Relaxed structures: I41md NbP(001) on Fd-3m LuRh2(100)

5 cells of NbP(001) on 2 of LuRh2(100), with [120] along [001]; the film is strained by −0.9% and −0.9% in the plane and +0.9% along its normal. The learned potential PET-MAD placed the film on the substrate, for up to three pairs of terminations. DFT then relaxed up to 6 Å on each side of the interface, with the rest of the substrate held and the rest of the film rigid, and the same atoms of each slab alone.

The interface (14 Lu, 25 Nb, 25 P and 28 Rh atoms), relaxed in r2SCAN+rVV10:
92
Lattice="5.2251 5.2251 0 -5.2251 5.2251 0 0 0 40.32" pbc="T T F"
Lu -0.008 2.607 7.264
Lu -0.008 7.832 7.264
Rh -2.608 3.988 7.998
Rh 2.617 3.988 7.998
Rh -2.614 6.456 8.001
Rh 2.611 6.456 8.001
Lu -0.008 5.219 9.059
Lu 5.218 5.219 9.059
Rh -1.326 2.612 9.8
Rh 1.307 2.612 9.785
Rh -1.326 7.837 9.8
Rh 1.307 7.837 9.785
Lu -2.617 5.226 10.782
Lu 2.608 5.226 10.782
Rh 0 1.308 11.67
Rh 0 3.909 11.673
Rh 0 6.533 11.67
Rh 0 9.134 11.673
Lu -2.613 2.613 12.606
Lu 2.613 2.613 12.606
Rh -3.919 5.225 13.53
Rh -1.306 5.225 13.53
Rh 1.306 5.225 13.53
Rh 3.919 5.225 13.53
Lu 0.003 2.629 14.429
Lu 0.044 7.847 14.414
Rh 2.664 3.913 15.329
Rh -2.642 3.876 15.389
Rh -2.659 6.546 15.358
Rh 2.662 6.523 15.366
Lu -0.028 0.088 16.281
Lu 0.144 5.206 16.256
Rh -1.05 7.835 16.988
Rh -1.204 2.628 17.188
Rh 1.429 2.745 17.284
Rh 1.491 7.437 17.525
Lu -2.572 5.199 17.879
Lu 2.686 5.233 18.329
Rh 0.364 9.26 18.822
Rh -0.261 4.398 19.008
Rh 0.133 1.472 19.165
Rh -2.045 7.708 19.309
Nb -1.907 2.575 20.542
Nb 0.171 6.666 20.566
Nb 1.293 3.491 20.824
Nb -2.995 5.561 20.827
Nb 4.398 4.534 20.906
P -0.864 4.574 21.632
P 2.269 5.679 21.558
P 0.144 1.476 21.689
P -1.865 7.624 21.749
P 1.26 8.67 21.685
Nb 0.719 5.087 23.525
Nb 1.753 1.936 23.595
Nb -2.421 4.036 23.575
Nb 3.827 6.142 23.557
Nb -0.32 8.201 23.599
P -0.332 3 24.543
P 2.798 4.041 24.535
P -4.529 5.076 24.548
P 1.758 7.163 24.549
P -1.367 6.114 24.551
Nb 0.188 1.422 26.455
Nb -0.857 4.557 26.455
Nb 2.279 5.602 26.455
Nb -1.902 7.692 26.455
Nb 1.234 8.737 26.455
P -1.901 2.469 27.416
P 1.234 3.514 27.416
P 4.369 4.559 27.416
P -2.946 5.604 27.416
P 0.189 6.649 27.416
Nb -0.334 2.995 29.313
Nb 2.801 4.04 29.313
Nb -4.514 5.085 29.313
Nb -1.379 6.13 29.313
Nb 1.756 7.175 29.313
P 1.756 1.949 30.294
P -2.424 4.039 30.294
P 0.711 5.084 30.294
P 3.846 6.129 30.294
P -0.334 8.219 30.294
Nb -1.906 2.473 32.232
Nb 1.229 3.518 32.232
Nb 4.364 4.563 32.232
Nb -2.951 5.608 32.232
Nb 0.184 6.654 32.232
P 0.184 1.426 33.138
P -0.861 4.561 33.138
P 2.274 5.606 33.138
P -1.906 7.696 33.138
P 1.229 8.741 33.138

The strained slab of I41md NbP(001) alone (25 Nb and 25 P atoms), relaxed in r2SCAN+rVV10:
50
Lattice="5.2251 5.2251 0 -5.2251 5.2251 0 0 0 25.6" pbc="T T F"
Nb -1.923 2.453 6.59
Nb 1.21 3.501 6.59
Nb 4.346 4.545 6.591
Nb -2.968 5.587 6.59
Nb 0.168 6.63 6.59
P 0.167 1.408 7.449
P -1.923 7.678 7.447
P 1.211 8.722 7.448
P -0.879 4.543 7.45
P 2.257 5.588 7.45
Nb 1.734 1.931 9.368
Nb -2.446 4.021 9.369
Nb 0.689 5.066 9.369
Nb 3.825 6.111 9.369
Nb -0.356 8.201 9.368
P -0.356 2.976 10.337
P 2.78 4.021 10.337
P -4.536 5.066 10.337
P -1.401 6.111 10.337
P 1.734 7.156 10.337
Nb 0.167 1.408 12.236
Nb -0.878 4.543 12.236
Nb 2.257 5.588 12.236
Nb -1.923 7.678 12.236
Nb 1.212 8.723 12.236
P -1.922 2.455 13.198
P 1.213 3.5 13.198
P 4.348 4.545 13.198
P -2.967 5.59 13.198
P 0.168 6.635 13.198
Nb -0.356 2.981 15.094
Nb 2.779 4.026 15.094
Nb -4.536 5.071 15.094
Nb -1.401 6.116 15.094
Nb 1.734 7.161 15.094
P 1.735 1.935 16.075
P -2.445 4.025 16.075
P 0.69 5.07 16.075
P 3.825 6.115 16.075
P -0.355 8.205 16.075
Nb -1.928 2.459 18.013
Nb 1.207 3.505 18.013
Nb 4.342 4.55 18.013
Nb -2.973 5.595 18.013
Nb 0.162 6.64 18.013
P 0.163 1.412 18.919
P -0.882 4.547 18.919
P 2.253 5.592 18.919
P -1.927 7.682 18.919
P 1.208 8.727 18.919

The interface (14 Lu, 25 Nb, 25 P and 28 Rh atoms), relaxed in r2SCAN+rVV10:
92
Lattice="5.2251 5.2251 0 -5.2251 5.2251 0 0 0 40.32" pbc="T T F"
Rh -2.612 5.91 7.195
Rh 2.613 5.91 7.195
Lu -0.004 5.18 7.784
Lu -0.004 10.405 7.784
Rh -1.352 2.581 8.641
Rh 1.344 2.586 8.636
Rh -1.352 7.806 8.641
Rh 1.344 7.811 8.636
Lu -2.615 5.135 9.639
Lu 2.611 5.135 9.639
Rh 0.001 1.31 10.449
Rh 0.001 6.535 10.449
Rh 0.001 3.911 10.453
Rh 0.001 9.136 10.453
Lu -2.612 7.792 11.378
Lu 2.613 7.792 11.378
Rh -3.919 5.225 12.324
Rh -1.306 5.225 12.324
Rh 1.306 5.225 12.324
Rh 3.919 5.225 12.324
Lu 0 2.613 13.248
Lu 0 7.838 13.248
Rh -2.657 3.868 14.098
Rh 2.583 3.843 14.167
Rh -2.698 6.478 14.219
Rh 2.7 6.506 14.182
Lu 0.016 0.024 15.048
Lu 0.021 5.215 14.97
Rh -1.195 7.737 15.912
Rh -1.222 2.74 15.955
Rh 1.356 7.782 15.983
Rh 1.36 2.47 16.359
Lu 2.581 4.988 16.764
Lu -2.53 5.187 16.789
Rh 0.092 9.452 17.665
Rh 0.288 5.857 17.835
Rh -0.615 1.474 17.991
Lu -1.509 7.559 18.578
Lu 2.183 7.852 18.592
Rh 0.69 3.523 18.938
Rh -3.691 5.959 19.21
Rh 3.163 4.979 19.364
Nb -0.78 1.867 20.704
Nb -1.917 4.936 20.765
Nb 1.112 5.9 20.755
Nb 0.099 9.196 20.824
Nb 2.153 2.933 20.976
P 2.228 8.046 21.599
P -0.918 7.064 21.684
P 0.096 3.921 21.82
P 3.268 5.022 21.809
P -4.03 5.969 21.782
Nb -1.457 3.381 23.643
Nb -2.479 6.526 23.643
Nb 0.659 7.568 23.593
Nb 1.693 4.443 23.679
Nb 4.835 5.489 23.674
P 0.651 2.351 24.627
P -3.533 4.424 24.612
P -0.402 5.487 24.619
P 2.73 6.535 24.62
P -1.426 8.612 24.614
Nb 0.129 3.915 26.528
Nb 3.265 4.96 26.528
Nb -4.051 6.005 26.528
Nb -0.915 7.05 26.528
Nb 2.22 8.095 26.528
P -0.915 1.826 27.489
P 2.22 2.871 27.489
P -1.96 4.961 27.489
P 1.175 6.006 27.489
P 0.13 9.142 27.489
Nb 0.652 2.353 29.386
Nb -3.528 4.442 29.386
Nb -0.393 5.488 29.386
Nb 2.742 6.533 29.386
Nb -1.438 8.623 29.386
P -1.438 3.396 30.367
P 1.697 4.441 30.367
P 4.832 5.486 30.367
P -2.483 6.532 30.367
P 0.652 7.577 30.367
Nb -0.92 1.831 32.305
Nb 2.215 2.876 32.305
Nb -1.965 4.966 32.305
Nb 1.17 6.011 32.305
Nb 0.125 9.146 32.305
P 0.125 3.919 33.211
P 3.26 4.964 33.211
P -4.055 6.009 33.211
P -0.92 7.054 33.211
P 2.215 8.099 33.211

The slab of Fd-3m LuRh2(100) alone (14 Lu and 28 Rh atoms), relaxed in r2SCAN+rVV10:
42
Lattice="5.2251 5.2251 0 -5.2251 5.2251 0 0 0 25.6" pbc="T T F"
Rh -2.612 5.91 6.752
Rh 2.613 5.91 6.752
Lu -0.004 5.18 7.34
Lu -0.004 10.405 7.34
Rh -1.352 2.581 8.198
Rh 1.344 2.586 8.193
Rh -1.352 7.806 8.198
Rh 1.344 7.811 8.193
Lu -2.615 5.135 9.196
Lu 2.611 5.135 9.196
Rh 0.001 1.31 10.005
Rh 0.001 3.911 10.009
Rh 0.001 6.535 10.005
Rh 0.001 9.136 10.009
Lu -2.612 7.792 10.934
Lu 2.613 7.792 10.934
Rh -3.919 5.225 11.88
Rh -1.306 5.225 11.88
Rh 1.306 5.225 11.88
Rh 3.919 5.225 11.88
Lu 0 2.613 12.804
Lu 0 7.838 12.804
Rh -2.618 3.9 13.703
Rh 2.607 3.9 13.703
Rh -2.614 6.512 13.721
Rh 2.612 6.512 13.721
Lu -5.179 5.22 14.653
Lu 0.046 5.22 14.653
Rh -1.331 2.6 15.593
Rh 1.306 2.599 15.568
Rh -1.331 7.825 15.593
Rh 1.306 7.825 15.568
Lu -2.516 5.212 16.429
Lu 2.709 5.212 16.429
Rh 0.029 1.258 17.362
Rh 0.034 3.955 17.359
Rh 0.029 6.483 17.362
Rh 0.033 9.18 17.359
Lu -2.546 2.603 18.251
Lu -2.545 7.828 18.251
Rh -3.406 5.225 18.833
Rh 1.819 5.225 18.833

The interface (14 Lu, 25 Nb, 25 P and 28 Rh atoms), relaxed in r2SCAN+rVV10:
92
Lattice="5.2251 5.2251 0 -5.2251 5.2251 0 0 0 40.32" pbc="T T F"
Rh -2.615 3.957 7.266
Rh 2.61 3.957 7.266
Rh -2.614 6.486 7.267
Rh 2.611 6.486 7.267
Lu -0.006 5.226 7.952
Lu 5.219 5.226 7.952
Rh -1.305 2.615 9.011
Rh 1.297 2.613 9.008
Rh -1.305 7.84 9.011
Rh 1.297 7.838 9.008
Lu -2.616 5.223 9.843
Lu 2.609 5.223 9.843
Rh -0.003 1.287 10.817
Rh -0.001 3.939 10.817
Rh -0.003 6.512 10.817
Rh -0.001 9.164 10.817
Lu -2.613 7.835 11.718
Lu 2.612 7.835 11.718
Rh -3.919 5.225 12.675
Rh -1.306 5.225 12.675
Rh 1.306 5.225 12.675
Rh 3.919 5.225 12.675
Lu 0 2.613 13.599
Lu 0 7.838 13.599
Rh 2.604 3.884 14.43
Rh 2.618 6.562 14.431
Rh -2.641 3.918 14.561
Rh -2.585 6.528 14.566
Lu -5.069 5.214 15.426
Lu -0.161 5.233 15.424
Rh -1.282 2.583 16.318
Rh 1.275 2.637 16.32
Rh 1.269 7.689 16.399
Rh -1.276 7.993 16.406
Lu 2.608 5.224 16.798
Lu -2.616 5.224 17.514
Rh 0.05 1.227 18.31
Rh -0.065 3.98 18.31
Rh -0.23 6.527 18.391
Rh 0.243 9.125 18.433
Lu 2.403 3.088 18.72
Lu 2.812 7.355 18.72
Nb 4.26 4.791 20.581
Nb 0.934 5.67 20.575
Nb -0.014 2.617 20.671
Nb -3.214 3.809 20.766
Nb -2.04 6.658 20.778
P 2.142 3.623 21.547
P 3.051 6.84 21.545
P -0.012 7.843 21.618
P -1.031 4.646 21.7
P -4.222 5.816 21.706
Nb -1.596 3.124 23.549
Nb 2.597 5.231 23.485
Nb 1.565 2.114 23.552
Nb -0.541 6.282 23.551
Nb 0.509 9.405 23.552
P -0.546 1.048 24.507
P 0.515 4.19 24.507
P -2.628 5.231 24.523
P 1.547 7.303 24.508
P -1.578 8.385 24.509
Nb 2.074 3.663 26.418
Nb -1.061 4.708 26.418
Nb -4.196 5.753 26.418
Nb 3.119 6.798 26.418
Nb -0.016 7.843 26.418
P -0.014 2.619 27.379
P -3.149 3.664 27.379
P 4.166 4.709 27.379
P 1.031 5.754 27.379
P -2.104 6.799 27.379
Nb -0.533 1.05 29.275
Nb 0.512 4.186 29.275
Nb -2.623 5.231 29.275
Nb 1.557 7.321 29.275
Nb -1.578 8.366 29.275
P 1.556 2.096 30.256
P -1.579 3.141 30.256
P 2.601 5.231 30.256
P -0.534 6.276 30.256
P 0.511 9.411 30.256
Nb -0.01 2.614 32.195
Nb -3.145 3.659 32.195
Nb 4.17 4.704 32.195
Nb 1.035 5.749 32.195
Nb -2.1 6.794 32.195
P 2.078 3.659 33.1
P -1.057 4.704 33.1
P -4.192 5.749 33.1
P 3.123 6.794 33.1
P -0.012 7.839 33.1
